Relaxed point defects in Al2GaN3 (Cmc21)

Each is one defect in a periodic cell, named by the atoms that it adds and removes. Nearby atoms may have rearranged, and its site needn't be the most stable one. Unless it was free, the lattice is the bulk crystal's, which may come from another functional.

Al in place of one N atom (Al33Ga16N47, charge +6), loosely relaxed in r2SCAN:
96
Lattice="0 10.8402 0 -9.3913 5.4201 0 0 5.4201 10.1125" pbc="T T T"
Al -1.632 6.32 0.001
N -4.713 4.472 0.527
N -0.031 7.202 0.504
N -4.728 9.908 0.524
N -7.802 9.997 0.533
N -0.011 1.774 0.558
N -1.619 4.55 0.628
N -6.316 7.266 0.563
N -1.647 9.97 0.618
N -6.337 12.704 0.579
N -3.102 12.684 0.612
N -7.798 15.387 0.593
N -3.153 7.256 0.662
Al -5.948 7.512 2.297
Al -7.897 14.944 2.323
Ga -0.336 1.988 2.389
Ga -4.631 4.457 2.411
Al -7.841 9.968 2.442
Al -1.611 4.558 2.507
Ga -0.056 7.163 2.47
Al -3.09 7.266 2.529
Ga -4.678 9.997 2.479
Al -1.616 9.952 2.49
Al -6.286 12.592 2.475
Al -3.172 12.665 2.498
N -3.105 3.595 3.136
N -0.013 3.69 3.077
N -3.129 9.02 3.149
N -6.327 9.058 3.112
N -0.06 9.063 3.071
N -7.812 11.738 3.114
N -4.727 11.823 3.085
N -4.879 6.304 3.208
N -1.646 6.305 3.167
N -1.641 11.726 3.151
N -6.338 14.587 3.261
Al -6.239 16.293 4.34
Ga -0.044 3.656 5.047
Al -6.296 9.023 5.001
Al -3.084 9.095 5.04
Ga -0.022 9.053 5.019
Al -7.838 11.673 5.021
Ga -4.68 11.688 5.045
Al -3.142 14.46 5.024
Al -1.501 6.336 5.055
Al -1.616 11.772 5.05
Al -6.277 14.177 5.233
Ga -4.416 6.476 5.302
N -4.804 15.378 5.527
N -6.297 7.132 5.555
N -4.706 9.831 5.59
N -9.336 12.63 5.598
N -7.689 15.44 5.568
N -1.654 4.575 5.665
N -2.919 7.36 5.74
N -7.807 9.91 5.653
N -1.573 10.009 5.665
N -6.309 12.491 5.722
N -3.144 12.693 5.66
N -0.106 12.672 5.659
Al -7.968 17.239 5.968
Al -7.84 9.946 7.549
Ga -4.682 9.921 7.545
Al -3.047 7.285 7.643
Al -1.591 9.963 7.564
Ga -9.388 12.621 7.561
Al -6.288 12.565 7.613
Al -3.171 12.659 7.555
Al -7.822 15.273 7.63
Ga -4.693 15.344 7.585
Al -1.615 15.399 7.561
Al -6.193 18.115 7.627
Ga -0.216 12.749 7.665
N -7.821 17.161 7.97
N -0.018 9.076 8.104
N -4.705 11.764 8.13
N -6.293 14.394 8.133
N -0.036 14.556 8.141
N -4.661 17.218 8.087
N -1.588 6.31 8.215
N -6.311 9.019 8.159
N -3.09 9.041 8.21
N -7.812 11.699 8.221
N -1.684 11.721 8.231
N -3.115 14.434 8.182
Al -6.269 9.048 10.033
Ga -4.685 11.734 10.043
Al -6.29 14.485 10.03
Al -7.855 17.192 10.037
Al -3.115 9.037 10.082
Ga -0.03 9.08 10.059
Al -7.844 11.745 10.089
Al -3.151 14.453 10.085
Ga -0.077 14.496 10.064
Al -1.604 17.148 10.082
Ga -4.69 17.193 10.087

Al in place of one N atom (Al33Ga16N47, charge -2), loosely relaxed in r2SCAN:
96
Lattice="0 10.8402 0 -9.3913 5.4201 0 0 5.4201 10.1125" pbc="T T T"
Al -3.048 3.566 0.001
Al -6.341 8.985 0.001
Ga -9.389 14.565 0.001
N -4.648 4.439 0.541
Al -9.389 7.227 0.52
N -4.741 9.859 0.541
N -1.678 4.698 0.649
N -6.146 7.207 0.616
N -3.081 7.262 0.642
N -1.702 9.875 0.631
N -7.712 10.115 0.649
N -3.242 12.625 0.615
N -9.389 12.664 0.553
N -6.307 12.681 0.642
N -7.685 15.294 0.631
Ga -4.677 4.487 2.496
Al -1.554 4.534 2.528
Al -6.279 7.201 2.503
Al -3.109 7.227 2.529
Ga -4.711 9.907 2.496
Al -7.834 9.954 2.528
Al -1.587 9.958 2.525
Al -6.278 12.646 2.529
Al -3.107 12.621 2.501
Ga -9.389 12.652 2.529
Al -7.799 15.378 2.526
Ga -9.386 7.203 2.734
N -3.074 3.568 3.134
N -4.681 6.35 3.075
N -6.315 8.988 3.135
N -3.106 9.001 3.145
N -4.706 11.771 3.075
N -6.282 14.421 3.145
N -9.389 14.518 3.101
N -1.599 6.317 3.19
N -9.39 9.153 3.202
N -7.788 11.737 3.19
N -7.696 6.249 3.274
N -1.689 11.67 3.273
Ga -4.701 6.329 5.019
Al -6.268 9.018 5.024
Al -3.127 9.033 5.023
Ga -4.687 11.749 5.019
Al -3.12 14.439 5.023
Al -6.261 14.453 5.023
Al -1.564 6.326 5.097
Ga -9.39 9.069 5.094
Al -7.825 11.746 5.097
Al -1.599 11.723 5.102
Ga -9.389 14.447 5.1
Al -7.788 17.143 5.102
N -3.115 7.265 5.649
N -4.699 9.889 5.604
N -6.273 12.684 5.648
N -4.689 15.308 5.604
N -9.389 18.013 5.635
N -1.63 4.523 5.677
N -6.285 7.261 5.697
N -7.758 9.943 5.677
N -1.631 9.95 5.686
N -9.39 12.593 5.705
N -3.103 12.682 5.696
N -7.756 15.37 5.687
Al -3.166 7.231 7.527
Al -7.781 9.903 7.545
Al -6.222 12.65 7.527
Al -1.606 15.323 7.545
Ga -4.682 9.913 7.568
Al -1.591 9.954 7.56
Al -3.123 12.651 7.57
Ga -4.707 15.332 7.568
Al -7.798 15.373 7.561
Ga -9.39 18.061 7.591
Al -6.266 18.07 7.57
Ga -9.389 12.619 7.827
N 0 9.181 8.032
N -1.737 6.227 8.085
N -7.651 11.646 8.086
N -4.664 11.77 8.128
N -4.725 17.19 8.129
N -9.39 19.938 8.131
N -6.274 8.983 8.212
N -3.079 8.991 8.203
N -1.612 11.739 8.205
N -6.311 14.41 8.203
N -3.115 14.405 8.212
N -7.777 17.158 8.205
Ga -0.001 9.321 10.03
Al -7.545 11.604 9.982
Al -1.843 17.025 9.981
Ga -4.598 11.712 10.097
Al -1.577 11.822 10.107
Al -3.186 14.403 10.106
Ga -4.791 17.132 10.097
Al -7.812 17.241 10.107
Al -6.202 19.822 10.106

Al in place of one N atom (Al33Ga16N47, charge -4), loosely relaxed in r2SCAN:
96
Lattice="0 10.8402 0 -9.3913 5.4201 0 0 5.4201 10.1125" pbc="T T T"
Al -3.098 3.569 0.026
Ga -4.567 6.295 0.001
Al -6.291 8.987 0.026
Ga -4.821 11.716 0.001
Ga -9.39 14.548 0.031
Al -9.389 7.642 0.345
N -4.725 4.435 0.523
N -4.665 9.855 0.522
N -6.13 7.202 0.627
N -3.029 7.282 0.609
N -3.256 12.622 0.626
N -9.39 12.735 0.647
N -6.359 12.702 0.609
N -1.651 9.942 0.651
N -7.737 15.362 0.652
N -1.963 4.736 0.827
N -7.432 10.153 0.823
Ga -4.67 4.468 2.47
Al -6.263 7.195 2.506
Al -3.083 7.2 2.492
Ga -4.718 9.887 2.469
Al -6.305 12.619 2.492
Al -3.124 12.615 2.505
Al -1.601 4.528 2.577
Ga -9.387 7.216 2.565
Al -7.789 9.947 2.576
Al -1.569 9.939 2.562
Ga -9.39 12.67 2.603
Al -7.819 15.359 2.563
N -4.668 6.332 3.068
N -3.107 8.981 3.132
N -4.72 11.752 3.067
N -6.281 14.4 3.132
N -3.111 3.532 3.189
N 0.001 3.727 3.19
N -7.728 6.27 3.221
N -1.605 6.315 3.231
N -6.278 8.953 3.189
N -7.783 11.734 3.23
N -1.658 11.691 3.22
N -9.39 14.524 3.19
Ga -4.686 6.313 5.016
Al -3.14 9.018 5.011
Ga -4.7 11.733 5.015
Al -6.247 14.437 5.011
Al -3.133 14.417 5.05
Al -1.566 6.3 5.106
Ga -9.39 9.039 5.077
Al -6.255 8.997 5.05
Al -7.822 11.719 5.106
Al -1.599 11.727 5.064
Al -7.788 17.147 5.065
Ga -9.39 14.419 5.305
N -4.704 9.88 5.616
N -1.697 9.979 5.647
N -4.684 15.299 5.616
N -7.69 15.398 5.647
N -9.389 17.995 5.626
N -1.631 4.49 5.684
N -6.269 7.242 5.684
N -3.113 7.254 5.668
N -7.757 9.91 5.684
N -9.389 12.492 5.677
N -6.274 12.673 5.667
N -3.118 12.662 5.684
Al -1.589 9.939 7.537
Al -7.799 15.358 7.536
Al -3.16 7.218 7.552
Al -7.786 9.881 7.553
Ga -4.681 9.91 7.582
Al -6.228 12.637 7.551
Al -3.128 12.64 7.562
N -9.39 14.467 7.581
Ga -4.707 15.33 7.583
Al -1.601 15.301 7.553
Ga -9.389 18.022 7.593
Al -6.26 18.06 7.563
Ga -9.388 12.569 7.829
N -1.75 6.191 8.104
N -7.638 11.609 8.105
N -4.663 11.766 8.136
N -4.725 17.186 8.136
N -9.39 19.912 8.147
N -6.277 8.973 8.2
N -3.082 8.984 8.217
N -1.636 11.739 8.161
N -6.306 14.403 8.216
N -3.111 14.393 8.2
N -7.752 17.158 8.162
Ga -0.001 9.769 9.899
Al -7.61 11.672 10.019
Al -1.776 17.092 10.018
Al -1.484 11.724 10.106
Al -3.114 14.424 10.098
Al -7.906 17.145 10.105
Al -6.275 19.845 10.098

Al in place of one N atom (Al33Ga16N47, charge +3, atomic moments summing to 0.6 μB), loosely relaxed in r2SCAN:
96
Lattice="0 10.8402 0 -9.3913 5.4201 0 0 5.4201 10.1125" pbc="T T T"
Al -6.28 3.668 0.001
Ga -4.684 6.291 0
Al -1.529 6.271 -0.001
Al -7.849 11.754 0.004
Al -3.084 8.834 0.186
Ga -4.88 11.881 0.213
Al -1.15 1.148 0.307
N -4.597 9.949 0.525
N -4.671 4.436 0.568
N -1.545 4.486 0.618
N -0.013 7.214 0.566
N -6.26 7.287 0.641
N -7.739 9.977 0.63
N -1.646 10.067 0.576
N -3.013 12.596 0.576
N -7.803 15.456 0.628
N -3.063 7.121 0.684
N -6.408 12.759 0.695
Ga -4.678 4.498 2.531
Al -1.532 4.5 2.519
Al -6.243 7.242 2.545
Al -7.792 9.94 2.533
Ga -9.379 12.644 2.532
Al -7.803 15.392 2.541
Ga -9.387 7.162 2.616
Al -3.095 7.175 2.58
Ga -4.674 9.932 2.565
Al -1.563 9.962 2.552
Al -6.31 12.686 2.602
Al -3.102 12.65 2.55
N -3.063 3.584 3.136
N -4.684 6.356 3.101
N -9.357 9.048 3.077
N -3.067 8.989 3.113
N -4.698 11.811 3.056
N -9.38 14.516 3.074
N -7.744 6.314 3.184
N -1.569 6.273 3.157
N -6.269 9.017 3.157
N -7.792 11.713 3.174
N -1.65 11.701 3.227
N -6.294 14.457 3.166
Ga -4.669 6.348 5.043
Al -1.532 6.324 5.033
Ga -9.338 9.04 5.038
Al -3.084 9.059 5.026
Al -6.256 14.468 5.047
Al -3.083 14.464 5.031
Al -6.229 9.041 5.062
Al -7.798 11.742 5.063
Ga -4.663 11.791 5.058
Al -1.561 11.76 5.109
Ga -9.366 14.49 5.054
Al -7.769 17.175 5.08
N -4.655 9.922 5.604
N -9.373 12.613 5.633
N -4.659 15.325 5.613
N -9.354 18.03 5.63
N -1.565 4.55 5.668
N -6.239 7.262 5.73
N -3.05 7.271 5.652
N -7.747 9.965 5.685
N -1.585 9.977 5.683
N -6.279 12.69 5.674
N -3.067 12.724 5.733
N -7.751 15.399 5.682
Al -3.052 7.363 7.495
Ga -4.728 15.318 7.518
Al -1.434 15.346 7.508
Al -7.757 9.939 7.567
Ga -4.658 9.973 7.564
Al -1.545 9.993 7.564
Ga -9.342 12.68 7.571
Al -6.238 12.67 7.559
Al -3.08 12.701 7.621
Al -7.78 15.388 7.561
Ga -9.327 18.057 7.579
Al -6.201 18.088 7.617
N -9.362 14.543 8.093
N -9.323 19.921 8.148
N -6.242 9.025 8.228
N -3.052 9.061 8.203
N -7.756 11.731 8.196
N -4.661 11.838 8.166
N -1.568 11.762 8.223
N -6.276 14.44 8.21
N -7.713 17.148 8.234
N -1.599 6.298 8.289
N -3.029 14.579 8.342
N -4.527 17.184 8.272
Al -3 16.37 9.301
Ga -9.312 14.447 10.042
Al -3.082 9.027 10.085
Al -7.708 11.775 10.063
Al -6.232 14.475 10.096
Ga -9.378 19.907 10.092

Al in place of one N atom (Al33Ga16N47, charge +1, atomic moments summing to 0.5 μB), loosely relaxed in r2SCAN:
96
Lattice="0 10.8402 0 -9.3913 5.4201 0 0 5.4201 10.1125" pbc="T T T"
Al -1.57 6.303 0.031
Al -1.519 11.672 0.036
Ga -4.671 11.775 0.01
N -4.772 4.48 0.563
N -6.24 7.259 0.628
N -3.08 7.272 0.627
N -4.626 9.921 0.562
N -7.66 9.986 0.566
N -9.37 12.577 0.559
N -6.283 12.685 0.61
N -7.795 15.397 0.607
N -1.587 9.927 0.655
N -2.955 12.764 0.701
N -1.863 4.642 0.839
Al -1.001 3.058 1.15
Al -7.842 9.913 2.441
Ga -0.061 1.416 2.514
Ga -4.729 4.48 2.519
Al -6.27 7.213 2.515
Al -3.159 7.25 2.517
Ga -4.719 9.908 2.525
Ga -9.383 12.64 2.521
Al -6.288 12.623 2.505
Al -7.808 15.322 2.512
Al -1.62 9.873 2.564
Al -3.148 12.614 2.627
Al -1.75 4.698 2.738
N -0.128 3.635 2.915
N -4.698 6.341 3.092
N -6.341 8.985 3.127
N -0.002 9.076 3.09
N -7.803 11.678 3.117
N -4.73 11.764 3.086
N -6.312 14.389 3.134
N -3.139 3.563 3.23
N -7.759 6.254 3.157
N -1.631 6.423 3.227
N -3.143 8.983 3.176
N -1.722 11.597 3.283
Ga -0.023 3.578 4.978
Al -6.271 9.008 5.019
Al -7.806 11.706 5.009
Al -6.253 14.429 5.018
Al -7.792 17.156 5.042
Ga -4.677 6.325 5.057
Al -1.572 6.355 5.095
Al -3.125 9.01 5.067
Ga -4.691 11.737 5.054
Al -1.599 11.689 5.121
Al -3.138 14.421 5.117
Ga -9.372 14.461 5.067
N -7.81 9.916 5.612
N -4.705 9.876 5.609
N -9.362 12.577 5.582
N -0.001 12.575 5.595
N -4.698 15.306 5.631
N -7.738 15.386 5.61
N -1.598 4.541 5.654
N -6.282 7.244 5.673
N -3.085 7.245 5.736
N -1.61 9.918 5.705
N -6.298 12.654 5.651
N -3.093 12.653 5.729
Al -7.798 9.89 7.514
Ga -9.329 12.591 7.511
Al -6.226 12.638 7.536
Al -7.725 15.394 7.469
Al -3.079 7.234 7.62
Ga -4.684 9.92 7.56
Al -1.538 9.919 7.583
Al -3.092 12.63 7.614
Ga -4.657 15.346 7.581
Al -1.538 15.344 7.569
Ga -9.368 18.03 7.57
Al -6.23 18.071 7.566
N -9.293 14.51 7.901
N -7.72 11.657 8.124
N -4.67 11.775 8.148
N -9.369 19.894 8.129
N -6.285 8.996 8.187
N -3.066 9.014 8.234
N -1.575 11.684 8.24
N -6.264 14.415 8.188
N -3.051 14.424 8.207
N -7.743 17.135 8.175
N -4.652 17.212 8.173
N -1.538 6.288 8.25
Ga -8.821 14.136 9.698
Al -7.705 11.737 10.018
Al -3.226 9.105 10.088
Ga -4.664 11.752 10.104
Al -3.088 14.446 10.098
Al -6.165 14.455 10.088
Al -7.788 17.154 10.069
Ga -9.378 19.861 10.093
Al -6.299 19.868 10.076

Al in place of one N atom (Al33Ga16N47, charge +5, atomic moments summing to 0.4 μB), loosely relaxed in r2SCAN:
96
Lattice="0 10.8402 0 -9.3913 5.4201 0 0 5.4201 10.1125" pbc="T T T"
Al -1.628 6.318 0.006
N -4.71 4.472 0.534
N -0.025 7.196 0.5
N -4.72 9.906 0.526
N -7.798 9.993 0.542
N -0.006 1.769 0.56
N -1.617 4.545 0.625
N -6.314 7.263 0.562
N -1.641 9.968 0.62
N -6.332 12.698 0.578
N -3.099 12.682 0.613
N -7.797 15.387 0.584
N -3.143 7.254 0.655
Al -6.106 7.424 2.346
Ga -0.243 1.935 2.427
Ga -4.624 4.456 2.425
Al -7.896 15.132 2.368
Al -1.598 4.548 2.506
Ga -0.041 7.187 2.47
Al -3.124 7.255 2.529
Al -1.616 9.945 2.496
Al -7.836 9.973 2.453
Ga -4.692 9.974 2.48
Al -6.295 12.629 2.482
Al -3.158 12.659 2.499
N -3.093 3.59 3.139
N -0.004 3.68 3.079
N -6.329 9.045 3.11
N -3.127 9.017 3.149
N -0.045 9.075 3.063
N -7.809 11.74 3.118
N -4.729 11.82 3.074
N -4.841 6.315 3.193
N -1.641 6.308 3.152
N -1.629 11.723 3.153
N -6.33 14.563 3.246
Al -6.353 16.357 4.224
Ga -0.038 3.656 5.047
Al -1.513 6.337 5.041
Al -6.296 9.022 5.001
Al -3.093 9.083 5.038
Ga -0.02 9.056 5.012
Al -7.836 11.687 5.021
Ga -4.686 11.695 5.033
Al -3.136 14.456 5.027
Al -1.615 11.765 5.051
Al -6.26 14.214 5.2
Ga -4.444 6.438 5.255
N -4.789 15.368 5.533
N -6.298 7.144 5.571
N -4.709 9.839 5.59
N -9.347 12.63 5.595
N -7.696 15.432 5.586
N -1.648 4.574 5.665
N -2.95 7.339 5.729
N -7.804 9.919 5.656
N -1.579 10 5.667
N -6.308 12.523 5.713
N -3.14 12.687 5.661
N -0.112 12.672 5.672
Al -7.968 17.238 5.959
Ga -4.685 9.923 7.546
Ga -0.001 7.203 7.556
Al -3.057 7.275 7.632
Al -7.836 9.946 7.552
Al -1.589 9.958 7.566
Al -6.285 12.578 7.604
Al -3.17 12.656 7.557
Al -7.815 15.268 7.623
Ga -4.694 15.343 7.581
Al -1.611 15.398 7.563
Al -6.188 18.114 7.619
Ga -0.21 12.746 7.673
N -7.818 17.159 7.973
N -0.015 9.076 8.109
N -4.707 11.766 8.133
N -6.29 14.397 8.15
N -0.033 14.556 8.145
N -4.663 17.214 8.097
N -1.591 6.31 8.216
N -6.309 9.017 8.165
N -3.091 9.034 8.207
N -7.809 11.704 8.209
N -1.682 11.716 8.233
N -3.111 14.431 8.183
Al -6.273 9.044 10.045
Al -6.281 14.477 10.047
Al -7.848 17.187 10.041
Al -3.116 9.034 10.083
Ga -0.026 9.071 10.067
Al -7.839 11.744 10.078
Ga -4.688 11.742 10.055
Al -3.145 14.45 10.088
Ga -0.061 14.493 10.076
Al -1.598 17.15 10.09
Ga -4.69 17.189 10.094

Al in place of one N atom (Al33Ga16N47, charge -1, atomic moments summing to 0.5 μB), loosely relaxed in r2SCAN:
96
Lattice="0 10.8402 0 -9.3913 5.4201 0 0 5.4201 10.1125" pbc="T T T"
N -4.662 4.448 0.546
N -4.724 9.867 0.546
Al -0.001 1.821 0.581
N -1.665 4.668 0.643
N -6.243 7.214 0.612
N -3.106 7.247 0.638
N -1.687 9.855 0.636
N -7.715 10.094 0.645
N -9.389 12.639 0.552
N -3.143 12.632 0.612
N -6.28 12.672 0.638
N -7.702 15.279 0.636
Ga -4.681 4.49 2.506
Al -1.555 4.534 2.532
Al -6.285 7.206 2.516
Al -3.116 7.227 2.529
Ga -4.707 9.91 2.506
Al -1.586 9.949 2.536
Al -7.831 9.955 2.533
Ga -9.39 12.648 2.527
Al -6.272 12.648 2.529
Al -3.103 12.626 2.515
Al -7.803 15.37 2.536
Ga 0.001 1.787 2.801
N -3.076 3.572 3.136
N -4.69 6.355 3.071
N -6.313 8.992 3.137
N -3.105 8.999 3.145
N -4.699 11.776 3.071
N -6.284 14.421 3.146
N -9.39 14.513 3.098
N -1.604 6.317 3.176
N -9.389 9.16 3.211
N -7.784 11.738 3.177
N -7.705 6.252 3.271
N -1.686 11.67 3.272
Ga -4.701 6.332 5.022
Al -6.267 9.022 5.028
Al -3.128 9.034 5.025
Ga -4.688 11.752 5.022
Al -3.122 14.441 5.028
Al -6.26 14.454 5.025
Al -1.568 6.327 5.078
Ga -9.39 9.078 5.104
Al -7.821 11.748 5.079
Al -1.603 11.724 5.108
Ga -9.39 14.456 5.087
Al -7.786 17.145 5.107
N -3.111 7.264 5.65
N -4.698 9.893 5.605
N -4.69 15.313 5.605
N -9.39 18.016 5.632
N -1.631 4.532 5.677
N -6.282 7.264 5.7
N -7.757 9.953 5.678
N -1.63 9.95 5.686
N -9.39 12.597 5.676
N -6.278 12.684 5.65
N -3.106 12.684 5.7
N -7.758 15.371 5.685
Al -3.155 7.238 7.527
Al -7.789 9.906 7.539
Al -6.233 12.658 7.527
Al -1.599 15.325 7.538
Ga -4.686 9.919 7.566
Al -1.593 9.957 7.557
Al -3.129 12.654 7.575
Ga -4.702 15.339 7.566
Al -7.794 15.377 7.556
Ga -9.39 18.056 7.592
Al -6.26 18.075 7.575
Ga 0 7.219 7.732
N -9.39 14.597 8.031
N -1.701 6.244 8.092
N -7.689 11.665 8.094
N -4.681 11.778 8.137
N -4.708 17.198 8.137
N -9.39 19.934 8.132
N -6.281 8.995 8.216
N -3.081 8.996 8.205
N -1.617 11.737 8.207
N -6.308 14.416 8.205
N -3.108 14.414 8.216
N -7.772 17.157 8.207
Al -7.573 11.54 9.954
Ga -9.382 14.749 10.014
Al -1.814 16.954 9.954
Al -3.068 9.009 10.107
Ga -4.642 11.724 10.101
Al -1.587 11.805 10.107
Al -6.319 14.43 10.107
Al -3.183 14.392 10.107
Ga -4.745 17.144 10.101
Al -7.798 17.229 10.107
Al -6.205 19.815 10.107
Ga -9.39 19.941 10.111

Al in place of one N atom (Al33Ga16N47, charge -3, atomic moments summing to 0.6 μB), loosely relaxed in r2SCAN:
96
Lattice="0 10.8402 0 -9.3913 5.4201 0 0 5.4201 10.1125" pbc="T T T"
Al -3.081 3.562 0.012
Al -6.309 8.98 0.012
Ga -9.39 14.552 0.015
Al -9.389 7.502 0.412
N -4.694 4.437 0.529
N -4.696 9.856 0.529
N -6.139 7.199 0.622
N -3.047 7.276 0.623
N -1.667 9.922 0.64
N -3.247 12.618 0.62
N -9.389 12.703 0.605
N -6.34 12.695 0.623
N -7.721 15.341 0.641
N -1.851 4.719 0.75
N -7.544 10.136 0.747
Ga -4.677 4.474 2.481
Al -6.271 7.195 2.503
Al -3.095 7.211 2.508
Ga -4.711 9.893 2.48
Al -1.579 9.946 2.541
Al -6.292 12.63 2.509
Al -3.116 12.616 2.502
Al -7.807 15.365 2.542
Al -1.581 4.526 2.557
Ga -9.387 7.194 2.633
Al -7.808 9.946 2.556
Ga -9.389 12.653 2.568
N -4.673 6.338 3.07
N -3.103 8.988 3.139
N -4.714 11.758 3.069
N -6.285 14.407 3.14
N -9.39 14.517 3.141
N -3.097 3.547 3.164
N 0.001 3.724 3.192
N -7.714 6.254 3.244
N -1.602 6.314 3.217
N -6.292 8.968 3.164
N -7.785 11.733 3.216
N -1.672 11.676 3.242
Ga -4.693 6.32 5.016
Al -6.262 9.007 5.038
Al -3.135 9.022 5.017
Ga -4.694 11.74 5.016
Al -6.253 14.441 5.017
Al -3.126 14.427 5.038
Al -1.562 6.314 5.108
Ga -9.39 9.047 5.081
Al -7.826 11.733 5.108
Al -1.597 11.723 5.079
Al -7.791 17.143 5.08
Ga -9.389 14.435 5.166
N -4.7 9.883 5.61
N -4.688 15.303 5.61
N -9.389 17.999 5.635
N -1.627 4.505 5.681
N -6.279 7.248 5.689
N -3.114 7.258 5.66
N -7.76 9.925 5.681
N -1.658 9.958 5.663
N -9.389 12.559 5.699
N -6.273 12.676 5.66
N -3.108 12.669 5.689
N -7.729 15.377 5.664
Al -3.161 7.22 7.543
Al -1.596 9.942 7.542
Al -6.226 12.639 7.542
Al -7.793 15.36 7.543
Al -7.786 9.89 7.55
Ga -4.685 9.909 7.576
Al -3.128 12.643 7.565
Ga -4.704 15.328 7.576
Al -1.601 15.311 7.55
Ga -9.39 18.032 7.596
Al -6.261 18.062 7.566
Ga -9.389 12.598 7.843
N 0.001 9.123 7.852
N -1.741 6.205 8.099
N -7.646 11.623 8.099
N -4.664 11.765 8.132
N -4.724 17.185 8.132
N -9.39 19.918 8.139
N -6.28 8.975 8.206
N -3.084 8.984 8.208
N -1.629 11.733 8.183
N -6.305 14.403 8.208
N -3.108 14.396 8.206
N -7.76 17.152 8.184
Ga -0.003 9.636 9.943
Al -7.602 11.654 10.01
Al -1.783 17.075 10.01
Ga -4.58 11.715 10.105
Al -1.529 11.771 10.106
Al -3.14 14.418 10.101
Ga -4.807 17.134 10.105
Al -7.86 17.191 10.105
Al -6.248 19.838 10.101
